Relaxed structures: Pmmn Cu3Sn(001) on P-6m2 NbN(10-11)

2 cells of Cu3Sn(001) on 4 of NbN(10-11), with [100] along [11-2-3]; the film is strained by +0.9% and −3.9% in the plane and +2.1% along its normal. The learned potential PET-MAD placed the film on the substrate, for up to three pairs of terminations. DFT then relaxed up to 6 Å on each side of the interface, with the rest of the substrate held and the rest of the film rigid, and the same atoms of each slab alone.

The interface (36 Cu, 28 N, 28 Nb and 12 Sn atoms), relaxed in r2SCAN+rVV10:
104
Lattice="-1.474 3.8433 0 -10.3182 -3.8433 0 0 0 40.32" pbc="T T F"
N -10.318 -0.96 6.801
N -7.37 -0.96 6.801
N -4.422 -0.96 6.801
N -2.948 2.883 6.801
Nb -8.837 -2.438 7.046
Nb -7.363 1.405 7.046
Nb -4.415 1.405 7.046
Nb -1.467 1.405 7.046
N -10.317 -2.997 8.626
N -8.843 0.846 8.626
N -5.895 0.846 8.626
N -2.947 0.846 8.626
Nb -10.316 -0.805 8.922
Nb -7.368 -0.805 8.922
Nb -4.42 -0.805 8.922
Nb -2.946 3.038 8.922
N -8.844 -1.306 10.537
N -5.896 -1.306 10.537
N -4.422 2.537 10.537
N -1.474 2.537 10.537
Nb -10.317 -2.94 10.851
Nb -8.843 0.904 10.851
Nb -5.895 0.904 10.851
Nb -2.947 0.903 10.851
N -10.318 0.394 12.441
N -7.37 0.394 12.441
N -4.422 0.394 12.441
N -1.474 0.394 12.441
Nb -8.844 -1.245 12.759
Nb -5.896 -1.245 12.759
Nb -4.422 2.599 12.759
Nb -1.474 2.599 12.759
N -10.318 -1.745 14.336
N -2.954 2.095 14.343
N -7.364 -1.746 14.352
N -5.896 2.092 14.364
Nb -10.316 0.46 14.654
Nb -7.362 0.456 14.672
Nb -4.428 0.451 14.676
Nb -1.48 0.457 14.655
N -1.479 3.817 16.237
N -8.841 -0.033 16.258
N -5.891 -0.042 16.3
N -2.954 -0.029 16.266
Nb -10.317 -1.681 16.554
Nb -7.364 -1.686 16.589
Nb -5.897 2.154 16.621
Nb -2.958 2.165 16.569
N -8.858 -2.14 18.026
N -1.465 1.715 18.016
N -5.907 -2.19 18.107
N -4.418 1.694 18.067
Nb -8.849 -0.003 18.474
Nb -0.035 0.033 18.456
Nb -2.894 0.087 18.494
Nb -5.919 -0.02 18.601
Cu -7.787 1.469 20.56
Sn -5.351 2.343 20.615
Cu -2.859 3.233 20.721
Sn -10.411 0.42 20.877
Cu -0.919 1.746 21.044
Cu -8.12 -0.884 21.186
Cu -5.863 -0.018 21.501
Cu -3.247 0.915 21.49
Cu -1.552 3.717 22.929
Cu -9.052 0.971 22.966
Cu -6.588 1.909 22.985
Cu -4.083 2.795 22.982
Cu -9.735 -1.501 23.07
Cu -4.573 0.433 23.656
Sn -7.166 -0.512 23.939
Sn -1.97 1.372 23.912
Sn -10.474 0.435 25.293
Sn -5.301 2.355 25.416
Cu -7.909 1.397 25.685
Cu -2.709 3.31 25.703
Cu -8.413 -0.997 26.358
Cu -5.887 -0.058 26.358
Cu -3.253 0.925 26.358
Cu -0.728 1.863 26.358
Cu -11.728 -0.037 27.853
Cu -9.202 0.902 27.853
Cu -6.569 1.885 27.853
Cu -4.043 2.824 27.853
Cu -9.729 -1.49 28.545
Cu -4.57 0.432 28.545
Sn -7.149 -0.528 28.775
Sn -1.99 1.394 28.775
Sn -10.464 0.432 30.262
Sn -5.305 2.354 30.262
Cu -7.886 1.393 30.558
Cu -2.726 3.315 30.558
Cu -8.383 -0.987 31.182
Cu -5.913 -0.07 31.185
Cu -3.224 0.934 31.182
Cu -0.753 1.852 31.185
Cu -11.719 -0.037 32.694
Cu -9.209 0.901 32.692
Cu -6.559 1.885 32.694
Cu -4.05 2.823 32.692
Cu -9.725 -1.49 33.24
Cu -4.566 0.431 33.24
Sn -7.149 -0.526 33.672
Sn -1.99 1.396 33.672

The strained slab of Pmmn Cu3Sn(001) alone (36 Cu and 12 Sn atoms), relaxed in r2SCAN+rVV10:
48
Lattice="-1.474 3.8433 0 -10.3182 -3.8433 0 0 0 26.88" pbc="T T F"
Sn -10.478 0.463 6.725
Sn -5.319 2.385 6.725
Cu -7.899 1.424 7.242
Cu -2.74 3.346 7.242
Cu -8.435 -0.973 7.805
Cu -5.888 -0.022 7.805
Cu -3.276 0.949 7.805
Cu -0.729 1.9 7.805
Cu -11.693 0.011 9.266
Cu -9.263 0.916 9.266
Cu -6.534 1.933 9.266
Cu -4.104 2.838 9.266
Cu -9.741 -1.458 9.946
Cu -4.582 0.464 9.946
Sn -7.162 -0.497 10.226
Sn -2.002 1.425 10.226
Sn -10.48 0.463 11.732
Sn -5.321 2.385 11.732
Cu -7.9 1.424 12.02
Cu -2.741 3.346 12.02
Cu -8.426 -0.967 12.682
Cu -5.901 -0.028 12.683
Cu -3.267 0.955 12.682
Cu -0.742 1.894 12.683
Cu -11.741 -0.006 14.178
Cu -9.216 0.933 14.178
Cu -6.582 1.916 14.178
Cu -4.057 2.854 14.178
Cu -9.743 -1.459 14.87
Cu -4.584 0.462 14.87
Sn -7.163 -0.497 15.099
Sn -2.004 1.424 15.099
Sn -10.478 0.463 16.587
Sn -5.319 2.384 16.587
Cu -7.899 1.423 16.883
Cu -2.74 3.345 16.883
Cu -8.397 -0.957 17.507
Cu -5.926 -0.039 17.509
Cu -3.238 0.965 17.507
Cu -0.767 1.882 17.509
Cu -11.732 -0.006 19.018
Cu -9.223 0.932 19.017
Cu -6.573 1.915 19.018
Cu -4.064 2.853 19.017
Cu -9.739 -1.46 19.565
Cu -4.58 0.462 19.565
Sn -7.163 -0.496 19.996
Sn -2.004 1.426 19.996
